Relaxed structures: YOBr on PtSeS

In the stack, the two sheets are strained by up to about 3% to share a cell.

The stack (Br24O24Pt15S15Se15Y24), relaxed in r2SCAN+rVV10:
117
Lattice="10.8094 0 0 -5.4047 15.9105 0 0 0 25.5652" pbc="T T F"
Se -0.009 2.106 7.016
Se 3.61 2.105 7.016
Se 7.207 2.109 7.028
Se 1.801 5.293 7.012
Se 5.41 5.288 7.023
Se 9.004 5.288 7.024
Se -0.001 8.473 7.018
Se 3.604 8.477 7.016
Se 7.206 8.468 7.025
Se -1.798 11.65 7.02
Se 1.802 11.66 7.018
Se 5.4 11.653 7.02
Se -3.605 14.831 7.016
Se 0.007 14.836 7.02
Se 3.597 14.838 7.021
Pt 10.808 -0.001 8.349
Pt 1.801 3.183 8.339
Pt 0.001 6.365 8.349
Pt 3.603 6.368 8.346
Pt 1.801 9.551 8.347
Pt -1.801 15.907 8.347
Pt 7.206 0.001 8.361
Pt 5.404 3.182 8.359
Pt 9.009 3.182 8.361
Pt 7.206 6.364 8.362
Pt -1.801 9.545 8.357
Pt 5.403 9.547 8.356
Pt -3.603 12.725 8.351
Pt 0.001 12.729 8.354
Pt 3.602 12.731 8.355
S 1.803 1.067 9.54
S 3.592 4.256 9.546
S 1.802 7.447 9.543
S 5.396 1.07 9.567
S 9.016 1.073 9.57
S 0.011 4.256 9.552
S 7.206 4.254 9.576
S -1.797 7.433 9.568
S 5.4 7.435 9.565
S -3.602 10.611 9.564
S 0.001 10.622 9.56
S 3.6 10.626 9.558
S -1.808 13.793 9.555
S 1.801 13.808 9.566
S 5.41 13.797 9.559
Br 1.658 1.508 12.997
Br 7.07 1.498 12.965
Br -1.056 4.145 12.979
Br 4.377 4.145 12.987
Br 1.659 6.783 12.991
Br 7.069 6.798 12.965
Br -1.046 9.447 12.966
Br 4.369 9.442 12.969
Br -3.744 12.115 12.966
Br 1.661 12.093 12.961
Br -1.033 14.765 12.973
Br 4.356 14.76 12.968
Y 4.366 1.497 14.629
Y 9.766 1.497 14.628
Y 1.66 4.148 14.632
Y 7.066 4.148 14.626
Y -1.043 6.799 14.628
Y 4.366 6.799 14.629
Y 7.066 9.45 14.626
Y 1.661 9.452 14.628
Y -1.041 12.103 14.626
Y 4.363 12.104 14.626
Y -3.744 14.755 14.629
Y 1.662 14.757 14.625
O 0.31 0.17 15.775
O 3.014 0.17 15.776
O 5.717 0.171 15.776
O 8.417 0.17 15.775
O 0.309 2.823 15.777
O 3.013 2.823 15.777
O 5.716 2.822 15.776
O 8.417 2.822 15.776
O 0.308 5.474 15.776
O 3.013 5.474 15.776
O 5.715 5.475 15.776
O 8.416 5.475 15.775
O -2.392 8.126 15.775
O 0.31 8.127 15.775
O 3.014 8.127 15.775
O 5.716 8.126 15.775
O -2.392 10.778 15.773
O 0.31 10.778 15.773
O 3.013 10.778 15.773
O 5.715 10.778 15.772
O -2.392 13.429 15.773
O 0.31 13.429 15.772
O 3.012 13.429 15.772
O 5.714 13.429 15.773
Y 1.661 1.497 16.918
Y 7.066 1.497 16.92
Y -1.042 4.148 16.919
Y 4.364 4.148 16.919
Y 1.661 6.799 16.918
Y 7.066 6.799 16.92
Y -1.041 9.451 16.918
Y 4.364 9.452 16.918
Y -3.744 12.103 16.918
Y 1.661 12.104 16.918
Y -1.04 14.755 16.918
Y 4.363 14.755 16.918
Br 4.364 1.496 18.582
Br 9.768 1.496 18.582
Br 1.66 4.148 18.582
Br 7.065 4.148 18.582
Br -1.041 6.8 18.583
Br 4.363 6.8 18.583
Br 1.661 9.453 18.581
Br 7.066 9.453 18.582
Br -1.042 12.103 18.581
Br 4.363 12.103 18.581
Br -3.744 14.754 18.582
Br 1.661 14.754 18.582
